Relaxed point defects in CdIn4As4Se (Pmn21)

Each is one defect in a periodic cell, named by the atoms that it adds and removes. Nearby atoms may have rearranged, and its site needn't be the most stable one. Unless it was free, the lattice is the bulk crystal's, which may come from another functional.

One interstitial Se atom (As32Cd8In32Se9, charge -2), relaxed in r2SCAN:
81
Lattice="-8.6348 0 6.1161 8.6348 0 6.1161 0 21.6296 0" pbc="T T T"
In -0.001 14.02 0.002
As -2.119 18.284 1.528
As 2.031 18.267 1.53
Se 1.883 1.345 1.632
Se -2.184 1.127 1.67
In -2.155 7.565 3.027
In 2.175 7.622 3.048
In -2.156 11.881 3.02
In 2.173 11.868 3.035
In 2.144 16.128 2.965
Cd -2.083 20.423 3.022
In -2.147 3.332 3.127
In 2.116 3.446 3.081
In -2.189 16.17 3.061
Cd 2.165 20.509 3.107
Se -4.322 20.492 4.371
As 4.318 3.232 4.542
As -4.319 7.593 4.543
As -4.318 11.882 4.537
As 0.005 11.881 4.55
As 0.014 16.09 4.509
As 4.317 16.205 4.515
As -4.316 3.225 4.615
As 0.01 3.325 4.602
As 0.003 7.581 4.559
As 4.316 7.587 4.592
As 4.318 11.87 4.574
As -4.317 16.297 4.621
Se 0.02 20.501 4.712
Se 4.318 20.471 4.985
In -4.317 14.076 6.023
In 4.317 14.072 6.049
Cd 0.122 1.186 6.097
Cd 8.512 1.187 6.097
In -8.621 5.438 6.12
In -4.317 5.419 6.055
In -0.015 5.437 6.12
In 4.317 5.368 6.054
In -4.319 9.741 6.08
In -0.008 9.734 6.072
In 4.316 9.734 6.121
In 0 14.021 6.115
In 0.033 18.173 6.101
In 8.606 18.174 6.099
Cd -4.314 1.134 6.179
Cd 4.318 1.166 6.198
In 4.318 18.233 6.262
In -4.316 18.527 6.273
As 2.169 5.419 7.612
As 6.464 5.419 7.613
As -6.45 5.524 7.604
As -2.186 5.526 7.603
As -6.473 9.738 7.607
As -2.163 9.739 7.607
As 2.14 9.721 7.616
As 6.493 9.721 7.616
As -6.448 13.962 7.587
As -2.187 13.962 7.586
As 2.177 14.021 7.611
As 6.456 14.022 7.613
As -2.029 18.265 7.646
As 2.122 18.281 7.647
Se -1.884 1.348 7.749
Se 2.183 1.13 7.786
Se -4.316 20.753 7.761
In 2.153 7.565 9.142
In 2.155 11.881 9.135
In -2.144 16.126 9.082
Cd 2.078 20.424 9.133
In 2.149 3.334 9.244
In -2.115 3.448 9.197
In -2.176 7.623 9.165
In -2.172 11.868 9.15
In 2.189 16.167 9.179
Cd -2.164 20.507 9.221
As -0.014 16.087 10.626
As -0.009 3.325 10.718
As -0.005 7.581 10.675
As -0.005 11.88 10.667
Se -0.023 20.502 10.827
In 0.008 9.733 12.189

One interstitial Se atom (As32Cd8In32Se9, charge -1, atomic moments summing to 0.6 μB), relaxed in r2SCAN:
81
Lattice="-8.6348 0 6.1161 8.6348 0 6.1161 0 21.6296 0" pbc="T T T"
As -2.118 18.294 1.536
As 2.075 18.308 1.516
Se 1.925 1.26 1.644
Se -2.177 1.13 1.665
In -2.159 7.57 3.027
In 2.168 7.608 3.042
In -2.16 11.875 3.026
In 2.166 11.881 3.032
In -2.178 16.162 3.046
In 2.157 16.166 3
Cd -2.081 20.437 3.006
In -2.148 3.345 3.116
In 2.129 3.409 3.088
Cd 2.151 20.491 3.165
Se -4.321 20.493 4.362
As -4.318 11.89 4.549
As 0.006 16.123 4.523
As 4.317 16.207 4.544
As -4.316 3.244 4.6
As 4.317 3.225 4.553
As 0.006 3.306 4.596
As -4.318 7.591 4.551
As 0 7.585 4.555
As 4.317 7.583 4.577
As 0.002 11.885 4.552
As 4.318 11.876 4.564
As -4.317 16.261 4.589
Se 0 20.508 4.723
Se 4.317 20.475 4.969
In -4.316 14.072 6.049
Cd -4.319 1.13 6.109
Cd 0.109 1.188 6.112
Cd 8.523 1.189 6.109
In -4.317 5.425 6.067
In -0.007 5.437 6.103
In 4.318 5.378 6.051
In -4.319 9.743 6.084
In -0.004 9.735 6.076
In 4.317 9.732 6.105
In 0.002 14.026 6.109
In 4.317 14.054 6.062
In 0.032 18.204 6.116
In 8.607 18.205 6.113
Cd 4.316 1.171 6.204
In -4.316 18.471 6.179
In 4.318 18.234 6.271
As 2.169 5.424 7.604
As 6.465 5.425 7.605
As -6.462 5.49 7.603
As -2.173 5.491 7.604
As -6.477 9.74 7.609
As -2.16 9.74 7.608
As 2.149 9.722 7.613
As 6.485 9.722 7.613
As -6.458 14.005 7.601
As -2.175 14.006 7.602
As 2.172 14.016 7.612
As 6.462 14.016 7.613
As -2.072 18.301 7.631
As 2.121 18.293 7.655
Se -4.316 20.733 7.737
Se 2.174 1.132 7.782
Se -1.931 1.262 7.759
In 2.158 7.569 9.142
In -2.166 11.881 9.147
In 2.159 11.875 9.141
In -2.154 16.163 9.122
Cd 2.077 20.438 9.118
In 2.151 3.347 9.234
In -2.129 3.411 9.207
In -2.17 7.609 9.157
In 2.179 16.159 9.163
Cd -2.15 20.488 9.275
As -0.002 16.118 10.641
As -0.005 3.308 10.712
As -0.002 7.585 10.671
As -0.003 11.884 10.667
Se -0.004 20.508 10.837
In 0.007 5.439 12.22
In 0.003 9.734 12.192
In -0.002 14.021 12.227

One interstitial As atom (As33Cd8In32Se8, charge +1), loosely relaxed in r2SCAN:
81
Lattice="-8.6348 0 6.1161 8.6348 0 6.1161 0 21.6296 0" pbc="T T T"
In 0.026 18.261 0.049
Cd 0.157 0.985 0.236
As 2.04 5.442 1.459
As 2.089 9.74 1.49
As -2.142 18.401 1.521
Se -2.119 1.104 1.634
Se 2.28 1.108 1.803
In -2.218 7.616 3.002
In 2.024 7.584 3.008
In -2.21 11.913 3.003
In 2.121 11.903 3.01
In -2.154 16.221 2.994
In 2.166 16.191 3.001
In -2.202 3.342 3.073
Cd 2.252 20.388 3.094
Cd -2.2 20.466 3.122
In 1.943 3.398 3.171
As -4.449 7.72 4.415
As 4.211 3.458 4.545
As -4.37 11.925 4.524
As -0.049 11.91 4.513
As 4.274 11.937 4.537
As -4.321 16.219 4.502
As 0.006 16.191 4.515
As 4.317 16.214 4.529
As -4.28 3.27 4.642
As -0.107 7.551 4.588
As 4.162 7.689 4.574
Se 0.051 20.438 4.597
As -0.152 3.203 4.687
Se 4.377 20.519 4.713
Se -4.294 20.611 4.766
In -4.513 5.597 5.9
Cd 4.492 1.22 6.001
In 8.52 5.455 6.036
In -0.085 9.77 6.035
Cd 0.21 0.996 6.06
In -0.141 5.394 6.145
In 4.232 5.581 6.114
In -4.405 9.787 6.066
In 4.23 9.83 6.108
In -4.344 14.077 6.052
In -0.017 14.052 6.06
In 4.289 14.08 6.078
In -4.302 18.292 6.115
In 0.025 18.26 6.139
In 4.33 18.27 6.174
Cd -4.17 1.238 6.329
As -2.417 5.755 7.536
Se -1.892 0.508 7.636
As 2.064 5.406 7.623
As 6.403 5.44 7.599
As -2.235 9.783 7.575
As 2.046 9.799 7.574
As 6.42 9.758 7.584
As -6.491 14.042 7.588
As -2.183 14.013 7.568
As 2.128 14.066 7.595
As 6.45 14.061 7.593
As -2.145 18.242 7.598
As -6.438 18.347 7.617
As 2.167 18.405 7.64
Se 2.338 1.117 7.666
As -3.521 3.725 8.351
In 2.019 7.637 9.051
In -2.206 11.909 9.125
In 2.099 11.929 9.135
In -2.165 16.122 9.115
In 2.142 16.225 9.116
In -1.497 2.516 9.223
In 2.28 3.292 9.192
In -2.296 7.762 9.24
Cd 2.266 20.494 9.201
Cd -2.079 20.105 9.374
As -0.087 7.61 10.648
As -0.012 16.197 10.647
As -0.053 11.914 10.654
Se 0.108 20.508 10.838
As 0.273 3.117 10.906
In -0.052 9.774 12.186
In -0.022 14.059 12.196

One interstitial As atom (As33Cd8In32Se8, charge +3), relaxed in r2SCAN:
81
Lattice="-8.6348 0 6.1161 8.6348 0 6.1161 0 21.6296 0" pbc="T T T"
In -0.008 18.336 0.044
Cd 0.004 1.148 0.067
As 2.105 9.678 1.526
As 2.107 14.091 1.529
As -2.155 18.412 1.531
Se -2.154 1.086 1.632
Se 2.161 1.085 1.637
In -2.16 11.88 2.827
In 2.289 11.884 2.921
In -2.154 7.509 3.02
In 2.161 7.477 3.012
In -2.155 16.261 3.01
In 2.163 16.3 2.999
In -2.151 3.3 3.093
In 2.163 3.297 3.096
Cd -2.156 20.501 3.122
Cd 2.161 20.504 3.132
As -4.314 7.497 4.533
As 0.006 7.488 4.53
As 4.305 7.541 4.54
As -0.024 11.89 4.549
As 4.302 16.228 4.534
As -4.315 16.279 4.523
As 0.007 16.282 4.52
As -4.307 3.196 4.569
As 0.005 3.194 4.568
As 4.321 3.204 4.572
As -4.286 11.889 4.555
As 4.287 11.888 4.621
Se 4.319 20.535 4.702
Se -4.312 20.551 4.694
Se -0.001 20.551 4.695
In -4.326 5.33 6.066
In 0.018 5.325 6.07
In 4.333 5.347 6.063
In -4.435 9.597 6.064
In 0.128 9.588 6.054
In 4.336 9.67 6.063
As -2.131 11.897 6.092
In 4.338 14.101 6.064
In -4.441 14.181 6.058
In 0.135 14.191 6.06
Cd -4.315 1.149 6.19
Cd 0.004 1.148 6.192
Cd 4.32 1.147 6.187
In 4.333 18.335 6.161
In -4.333 18.36 6.157
In 0.022 18.361 6.157
As -6.48 5.373 7.578
As -2.155 5.372 7.569
As 2.172 5.376 7.579
As 6.48 5.389 7.591
As -2.152 9.748 7.594
As 2.218 9.681 7.64
As 6.481 9.658 7.584
As -2.154 14.022 7.594
As 2.221 14.084 7.646
As 6.481 14.104 7.588
As -6.482 18.436 7.633
As -2.155 18.434 7.61
As 2.172 18.433 7.633
Se -2.156 1.081 7.755
Se 2.162 1.086 7.756
In 2.069 11.88 9.045
In 2.165 7.483 9.13
In 2.164 16.296 9.117
In -2.153 3.29 9.222
In 2.171 3.3 9.213
In -2.148 7.395 9.21
In -2.151 16.394 9.205
Cd 2.161 20.502 9.247
In -2.151 11.881 9.305
Cd -2.158 20.499 9.253
As 0.009 3.207 10.686
As 0.026 7.544 10.664
As 0.054 11.889 10.727
As 0.025 16.227 10.656
Se 0 20.535 10.816
In -0.007 5.347 12.181
In -0.009 9.681 12.178
In -0.01 14.095 12.181

One interstitial As atom (As33Cd8In32Se8, charge -1), loosely relaxed in r2SCAN:
81
Lattice="-8.6348 0 6.1161 8.6348 0 6.1161 0 21.6296 0" pbc="T T T"
Cd -2.543 20.494 2.759
Cd 2.059 20.465 2.935
In -2.146 7.568 3.036
In 2.178 7.571 3.04
In -2.137 11.888 3.033
In 2.181 11.89 3.026
In -2.127 16.208 3.001
In 2.174 16.211 2.976
In -2.167 3.316 3.075
In 2.164 3.324 3.058
As 0.006 3.273 4.549
As 0.034 16.187 4.52
As 4.332 16.173 4.497
As -4.26 3.238 4.637
As 4.262 3.271 4.615
As -4.301 7.569 4.568
As 0.015 7.588 4.564
As 4.336 7.582 4.565
As -4.295 11.877 4.558
As 0.024 11.89 4.556
As 4.341 11.885 4.552
As -4.23 16.142 4.584
Se -4.677 20.49 4.604
Se 4.315 20.468 4.652
Se -1.545 20.898 5.062
As 0.859 20.6 5.195
Cd -4.175 1.041 6.082
Cd 4.202 1.098 6.08
Cd -8.594 1.158 6.137
In -4.274 5.41 6.102
In 0.013 5.413 6.07
In 4.302 5.427 6.101
In -8.613 9.738 6.104
In -4.299 9.725 6.087
In 0.02 9.739 6.087
In 4.339 9.736 6.088
In -4.259 14.01 6.12
In 0.028 14.056 6.076
In 4.344 14.051 6.068
In 4.316 18.25 6.117
In -8.578 18.264 6.096
In -4.249 18.325 6.07
In 0.19 18.271 6.135
Cd -0.026 1.332 6.279
Se 6.42 1.181 7.601
As -6.456 5.441 7.599
As -2.129 5.433 7.635
As 2.155 5.436 7.632
As 6.478 5.432 7.604
As -6.452 9.726 7.624
As -2.139 9.735 7.615
As 2.18 9.719 7.615
As 6.494 9.729 7.624
As -6.453 14.026 7.596
As -2.108 14.027 7.634
As 2.192 14.014 7.605
As 6.497 14.031 7.606
As -6.416 18.343 7.561
As 6.504 18.319 7.552
As -2.069 18.385 7.553
Se -6.411 1.133 7.669
As 2.255 18.225 7.739
Se -2.187 1.187 7.905
Se 2.176 1.202 7.852
In 2.187 11.873 9.137
In -2.142 16.254 9.077
Cd 1.903 20.45 9.054
In -2.137 7.587 9.151
In 2.169 7.578 9.162
In -2.125 11.882 9.156
In 2.245 16.108 9.218
Cd -2.196 20.439 9.175
In -2.186 3.391 9.312
In 2.212 3.385 9.299
As 0.013 16.16 10.632
As 0.017 3.282 10.729
As 0.012 7.595 10.688
As 0.034 11.877 10.675
Se -0.092 20.524 10.821
In 0.012 5.432 12.208
In 0.016 14.039 12.194

One interstitial As atom (As33Cd8In32Se8, charge -3), loosely relaxed in r2SCAN:
81
Lattice="-8.6348 0 6.1161 8.6348 0 6.1161 0 21.6296 0" pbc="T T T"
In -0.022 14.037 0.069
In -0.032 18.316 0.092
Se 1.538 1.301 1.273
As -2.185 14.018 1.58
As 2.163 14.08 1.567
As 2.139 18.437 1.566
Se -2.315 1.109 1.715
As -2.074 18.308 1.746
In 2.104 3.33 2.762
In -2.135 7.528 2.988
Cd 2.175 20.67 3.03
In -2.156 3.389 3.111
In 2.204 7.605 3.053
In -2.166 11.851 3.071
In 2.161 11.905 3.059
In 2.189 16.283 3.075
In -2.104 16.143 3.171
Cd -2.106 20.512 3.191
As 4.321 2.438 3.962
As 0.117 3.414 4.43
As -4.317 7.647 4.49
As 0.012 7.602 4.545
As -4.318 3.238 4.618
As 4.317 7.484 4.612
As 4.316 11.845 4.592
As -4.32 11.899 4.607
As -0.001 11.913 4.596
As -4.318 16.211 4.63
As 0.066 16.173 4.653
As 4.317 16.178 4.665
Se -4.316 20.542 4.711
Se 0.107 20.523 4.709
Se 4.322 20.046 5.041
In 4.316 4.902 5.696
Cd 0.544 1.319 5.876
Cd 8.117 1.329 5.888
In -4.317 5.473 5.976
Cd 4.315 0.797 6.106
In 0.06 5.44 6.104
In 8.563 5.441 6.099
In -4.319 9.727 6.109
In 0.002 9.731 6.088
In 4.317 9.651 6.083
In 4.317 13.997 6.109
In -4.319 14.059 6.143
In 0.019 14.037 6.183
In 0.034 18.311 6.211
In -4.315 18.358 6.219
Cd -4.324 1.189 6.265
In 4.316 18.076 6.563
Se -1.543 1.315 7.344
As 2.272 5.42 7.536
As 6.357 5.418 7.541
As -6.46 5.557 7.502
As -2.183 5.557 7.513
As 2.154 9.726 7.624
As 6.48 9.727 7.622
As -6.482 9.764 7.629
As -2.155 9.766 7.628
As 2.181 14.019 7.695
As -2.166 14.081 7.683
As -2.135 18.439 7.684
Se 2.316 1.11 7.837
As 2.073 18.305 7.865
As -4.31 0.353 8.684
In -2.099 3.318 8.87
In 2.136 7.526 9.106
Cd -2.149 20.688 9.127
In 2.159 3.398 9.222
In -2.205 7.612 9.171
In -2.164 11.906 9.175
In 2.163 11.853 9.185
In -2.191 16.284 9.191
In 2.102 16.142 9.291
Cd 2.112 20.507 9.308
As -0.114 3.414 10.541
As -0.013 7.606 10.66
As -0.002 11.915 10.711
As -0.069 16.173 10.77
Se -0.101 20.531 10.824
In -0.001 9.734 12.202

One interstitial As atom (As33Cd8In32Se8, charge +2, atomic moments summing to 0.5 μB), loosely relaxed in r2SCAN:
81
Lattice="-8.6348 0 6.1161 8.6348 0 6.1161 0 21.6296 0" pbc="T T T"
In 0.008 18.328 0.049
Cd -0.001 1.146 0.055
Se -2.156 1.087 1.634
Se 2.156 1.086 1.633
In -2.172 11.889 2.943
In 2.222 11.887 2.91
In -2.166 7.531 2.981
In 2.161 7.513 2.993
In -2.169 16.246 2.97
In 2.162 16.272 2.98
In -2.157 3.313 3.086
In 2.16 3.306 3.09
Cd -2.157 20.49 3.113
Cd 2.162 20.5 3.125
As -4.315 7.512 4.511
As -0.006 7.49 4.498
As -4.334 11.888 4.525
As 0.037 11.89 4.485
As -4.318 16.256 4.502
As -0.005 16.277 4.485
As -4.311 3.204 4.567
As 0 3.201 4.564
As 4.32 3.205 4.564
As 4.285 7.542 4.562
As 4.246 11.887 4.602
As 4.282 16.227 4.554
Se -4.311 20.539 4.697
Se -0.003 20.54 4.695
Se 4.322 20.531 4.694
In -4.326 5.357 6.049
In -4.398 9.648 6.014
In 0.118 9.605 6.008
In -4.405 14.124 6.015
In 0.126 14.17 6.011
In 0.014 5.346 6.056
In 4.316 5.344 6.067
In 4.314 9.686 6.086
In 4.318 14.085 6.081
In -4.329 18.324 6.139
In 0.017 18.33 6.142
Cd -4.318 1.148 6.177
Cd 0.008 1.148 6.176
Cd 4.327 1.145 6.173
In 4.315 18.331 6.167
As -1.903 11.891 6.481
As -6.468 5.38 7.58
As -2.157 5.394 7.568
As 2.158 5.381 7.582
As 6.478 5.388 7.574
As -6.49 9.686 7.599
As -2.179 9.653 7.619
As 2.169 9.699 7.618
As 6.471 9.707 7.592
As -6.493 14.088 7.603
As -2.182 14.127 7.618
As 2.175 14.074 7.62
As 6.471 14.066 7.591
As -6.467 18.431 7.633
As -2.157 18.406 7.611
As 2.155 18.428 7.636
As 6.479 18.416 7.63
Se -2.156 1.084 7.747
Se 2.166 1.086 7.748
In 2.162 7.513 9.112
In 2.154 11.886 9.082
In 2.161 16.269 9.101
In -2.155 3.302 9.206
In 2.165 3.305 9.207
Cd -2.155 20.488 9.231
Cd 2.165 20.5 9.242
In -2.147 7.377 9.278
In -2.152 16.413 9.277
In -2.165 11.888 9.384
As 0.004 3.209 10.681
As 0.043 7.547 10.686
As 0.065 11.888 10.701
As 0.041 16.221 10.676
Se -0.001 20.53 10.809
In 0.009 5.348 12.186
In -0.01 9.701 12.197
In -0.011 14.07 12.196

One interstitial As atom (As33Cd8In32Se8, charge -2, atomic moments summing to 0.6 μB), loosely relaxed in r2SCAN:
81
Lattice="-8.6348 0 6.1161 8.6348 0 6.1161 0 21.6296 0" pbc="T T T"
In -0.001 14.017 0.04
In 0.036 18.271 0.132
Se 1.594 1.227 1.507
As 2.177 14.068 1.543
As -2.163 14.012 1.555
As 2.202 18.438 1.6
Se -2.326 1.106 1.719
As -2.101 18.342 1.661
In 2.135 3.374 2.976
In -2.176 7.524 2.986
In 2.177 11.897 3.044
Cd 2.483 20.715 2.955
In 2.198 7.611 3.064
In -2.16 11.85 3.062
In -2.101 16.164 3.097
In 2.201 16.251 3.066
In -2.138 3.372 3.164
Cd -2.087 20.493 3.18
As 4.443 2.531 4.006
As -4.335 7.592 4.523
As -0.015 7.582 4.52
As -4.383 3.23 4.58
As 0.08 3.286 4.578
As 4.308 7.499 4.63
As 4.32 11.844 4.588
As -4.321 11.879 4.585
As 0.012 11.887 4.572
As -4.295 16.182 4.585
As 0.052 16.163 4.61
As 4.354 16.153 4.604
Se 0.169 20.462 4.623
Se -4.311 20.493 4.701
Se 4.245 20.258 5.015
In 4.276 4.951 5.75
Cd 0.241 1.06 6.04
Cd 8.198 1.203 5.979
In -4.351 5.417 6.032
Cd -4.794 1.126 6.116
In -0.008 5.44 6.092
In 8.559 5.42 6.147
In -4.324 9.71 6.095
In -0.005 9.709 6.075
In 4.301 9.663 6.102
In -4.31 14.036 6.117
In 0.028 14.014 6.139
In 4.331 13.993 6.108
Cd 4.227 1.039 6.179
In -4.308 18.283 6.197
In 0.03 18.293 6.169
In 4.326 18.098 6.395
Se -1.997 1.936 7.025
As 2.203 5.474 7.51
As -2.202 5.711 7.543
As 6.341 5.378 7.569
As -6.481 5.514 7.572
As 2.136 9.721 7.627
As 6.469 9.72 7.622
As -6.474 9.751 7.627
As -2.16 9.814 7.609
As -2.148 14.046 7.643
As 2.182 14.016 7.665
As -2.128 18.368 7.666
As 2.113 18.288 7.762
Se 2.16 1.111 7.852
As -3.692 0.527 8.482
In -2.015 3.604 9.036
In 2.124 7.546 9.134
In 2.145 3.469 9.175
In -2.214 7.731 9.208
In -2.158 11.916 9.18
In 2.159 11.855 9.17
In 2.131 16.143 9.238
In -2.132 16.211 9.153
Cd 2.184 20.438 9.236
Cd -2.207 20.302 9.452
As -0.025 3.329 10.653
As -0.022 7.577 10.691
As 0.005 11.888 10.706
As -0.02 16.17 10.751
Se 0.011 20.481 10.858
In 0 9.716 12.22

One interstitial In atom (As32Cd8In33Se8, charge +3), relaxed in r2SCAN:
81
Lattice="-8.6348 0 6.1161 8.6348 0 6.1161 0 21.6296 0" pbc="T T T"
In 0.007 18.339 0.037
Cd 0.001 1.129 0.067
As -2.119 9.746 1.549
Se -2.158 1.099 1.635
Se 2.161 1.086 1.63
In 2.021 7.438 2.991
In -2.179 7.536 3
In -2.179 11.96 2.999
In 2.024 12.06 3
In -2.165 16.294 3.006
In 2.141 16.311 3.009
In -2.162 3.297 3.095
In 2.141 3.276 3.091
Cd -2.158 20.492 3.124
Cd 2.157 20.491 3.128
As 4.319 3.188 4.542
As -4.32 7.529 4.53
As -4.32 11.978 4.529
As -4.318 16.257 4.526
As -0.009 16.263 4.524
As 4.316 16.277 4.507
As -4.316 3.213 4.573
As -0.005 3.198 4.57
As -0.059 7.54 4.577
As 4.315 7.569 4.555
As 4.316 11.925 4.558
As -0.061 11.96 4.578
Se -4.315 20.55 4.69
Se -0.001 20.549 4.692
Se 4.318 20.553 4.69
In -4.32 9.755 5.884
In 0.121 9.749 5.959
In 4.317 5.216 6.144
In 0.003 5.333 6.057
In -4.318 5.358 6.05
In -4.319 14.139 6.067
In -0.002 14.156 6.074
Cd -4.316 1.136 6.174
Cd 0.002 1.128 6.184
Cd 4.319 1.129 6.188
In 4.314 9.748 6.247
In 4.316 14.262 6.153
In -4.314 18.338 6.153
In 0 18.341 6.156
In 4.32 18.351 6.165
As -6.475 5.351 7.567
As -2.161 5.351 7.568
As 2.142 5.405 7.591
As 6.49 5.403 7.592
As -6.512 9.749 7.586
As -2.132 9.748 7.59
As -6.475 14.149 7.584
As 2.141 14.095 7.602
As 6.489 14.099 7.603
As -2.164 14.15 7.584
As -6.471 18.443 7.626
As -2.158 18.443 7.626
As 2.158 18.434 7.629
As 6.482 18.433 7.627
Se -2.16 1.085 7.746
As 2.111 9.747 7.665
Se 2.16 1.098 7.751
In -2.027 7.436 9.111
In 2.174 7.537 9.116
In -4.322 9.744 9.13
In 2.172 11.96 9.117
In -2.029 12.059 9.115
In -2.143 16.311 9.127
In 2.166 16.291 9.119
In -2.137 3.276 9.206
In 2.167 3.297 9.21
Cd -2.154 20.49 9.245
Cd 2.162 20.491 9.242
As 0.009 16.261 10.638
As 0.009 3.199 10.686
As 0.054 7.538 10.693
As 0.054 11.96 10.695
Se 0.002 20.549 10.807
In -0.128 9.748 12.075
In -0.004 5.332 12.174
In -0.002 14.156 12.19

Se in place of one In atom (As32Cd8In31Se9, charge +2, atomic moments summing to 0.5 μB), relaxed in r2SCAN:
80
Lattice="-8.6348 0 6.1161 8.6348 0 6.1161 0 21.6296 0" pbc="T T T"
In 0.004 9.795 0.002
In 0.002 18.292 0.048
Cd 0.002 1.108 0.132
Se -2.187 1.061 1.638
Se 2.192 1.062 1.636
In -2.098 7.639 2.994
In 2.112 7.637 2.994
In -2.158 11.924 3.023
In 2.163 11.923 3.021
In -2.154 16.22 3.014
In 2.154 16.22 3.015
In -2.103 3.253 3.083
In 2.118 3.257 3.079
Cd -2.155 20.425 3.142
Cd 2.158 20.427 3.141
As -4.269 7.583 4.518
As 4.281 7.584 4.519
As -4.308 11.905 4.55
As 0.002 11.901 4.54
As -4.313 16.21 4.537
As -0.001 16.211 4.545
As 4.314 16.21 4.537
As -4.265 3.214 4.577
As 0.008 3.208 4.609
As 4.278 3.211 4.577
As 0.006 7.586 4.562
As 4.31 11.903 4.552
Se -4.305 20.536 4.723
Se 0.001 20.535 4.718
Se 4.306 20.537 4.724
In -4.274 5.411 5.984
In 0.006 5.405 6.043
In 4.285 5.409 5.982
In -4.281 9.756 6.064
In 0.003 9.768 6.075
In 4.288 9.754 6.067
In -4.314 14.069 6.083
In 0.001 14.063 6.082
In 4.315 14.069 6.082
Cd -4.254 1.123 6.195
Cd 0.003 1.114 6.199
Cd 4.26 1.123 6.199
In -4.311 18.281 6.167
In 0.002 18.284 6.172
In 4.314 18.281 6.166
As -6.468 5.404 7.576
As -2.16 5.425 7.591
As 2.171 5.426 7.59
As 6.479 5.403 7.577
As -2.137 9.74 7.621
As 2.141 9.738 7.622
As -6.45 9.758 7.583
As 6.457 9.76 7.584
As -6.475 14.058 7.602
As -2.158 14.055 7.608
As 2.159 14.056 7.607
As 6.476 14.058 7.601
As -6.474 18.387 7.64
As 6.477 18.387 7.639
As -2.157 18.396 7.652
As 2.16 18.397 7.652
Se -2.121 1.12 7.83
Se 2.124 1.123 7.833
In -2.207 7.573 9.113
In 2.218 7.571 9.114
In -2.17 11.915 9.142
In 2.173 11.917 9.139
In -2.16 16.221 9.133
In 2.16 16.222 9.133
In -2.21 3.37 9.219
In 2.221 3.373 9.221
Cd -2.168 20.448 9.26
Cd 2.17 20.449 9.259
As 0.004 7.603 10.645
As 0.002 11.895 10.646
As 0 16.211 10.653
As 0.004 3.27 10.758
Se 0.001 20.564 10.828
Se -0.006 5.418 12.178
In 0.001 14.063 12.2

Cd in place of one Se atom (As32Cd9In32Se7, charge -2), loosely relaxed in r2SCAN:
80
Lattice="-8.6348 0 6.1161 8.6348 0 6.1161 0 21.6296 0" pbc="T T T"
Cd 0.049 1.126 0.086
In 0.057 18.33 0.112
As -2.137 18.348 1.585
Se -2.133 1.067 1.675
As 2.163 18.489 1.679
Se 2.102 1.009 1.764
In -2.147 7.553 3.021
In 2.162 7.566 3.032
In -2.156 11.892 3.024
In 2.151 11.903 3.025
In 2.126 16.209 3.015
In 2.112 3.34 3.076
In -2.158 16.176 3.078
Cd -2.325 20.423 3.136
In -2.118 3.289 3.155
Cd 1.89 20.349 3.641
As 4.321 16.254 4.535
As -4.316 3.21 4.613
As 4.286 3.207 4.596
As -4.301 7.581 4.566
As 0.004 7.566 4.565
As 4.318 7.567 4.575
As -4.307 11.904 4.568
As -0.003 11.892 4.563
As 4.307 11.896 4.563
As -0.001 16.133 4.557
As -4.358 16.261 4.573
As 0.02 3.207 4.658
Se -4.568 20.541 4.723
Se 4.417 20.471 4.754
Cd 0.95 0.757 5.295
In 0.194 18.657 5.479
Cd -1.525 21.126 5.678
In -4.287 5.396 6.069
In 0.015 5.392 6.083
In 4.315 5.374 6.082
In -4.303 9.743 6.094
In 0.004 9.732 6.069
In 4.307 9.737 6.094
In -0.003 14.046 6.114
In -4.3 14.091 6.079
In 4.307 14.092 6.056
Cd 4.355 1.103 6.2
Cd -4.446 1.166 6.272
In -4.315 18.345 6.264
In 4.295 18.293 6.259
As -1.952 18.402 7.433
As 2.012 18.352 7.537
As -6.459 5.43 7.584
As -2.144 5.416 7.629
As 2.164 5.418 7.631
As 6.476 5.38 7.622
As -6.471 9.732 7.618
As -2.146 9.741 7.628
As 2.152 9.733 7.631
As 6.477 9.723 7.614
As -6.467 14.045 7.597
As 6.451 14.042 7.609
As -2.159 14.081 7.648
As 2.166 14.063 7.633
Se -2.234 1.077 7.814
Se 2.165 1.096 7.762
In -2.166 11.914 9.15
In 2.171 11.908 9.149
In -2.149 16.336 9.098
In 2.128 16.27 9.127
Cd 2.012 20.405 9.131
In -2.172 3.316 9.245
In 2.168 3.304 9.219
In -2.161 7.576 9.152
In 2.166 7.571 9.16
Cd -2.188 20.356 9.177
As 0.004 3.214 10.717
As -0.001 7.575 10.686
As 0.001 11.909 10.678
As -0.014 16.249 10.693
Se -0.06 20.52 10.838
In -0.003 5.39 12.195
In 0.005 9.744 12.2
In -0.011 14.081 12.209
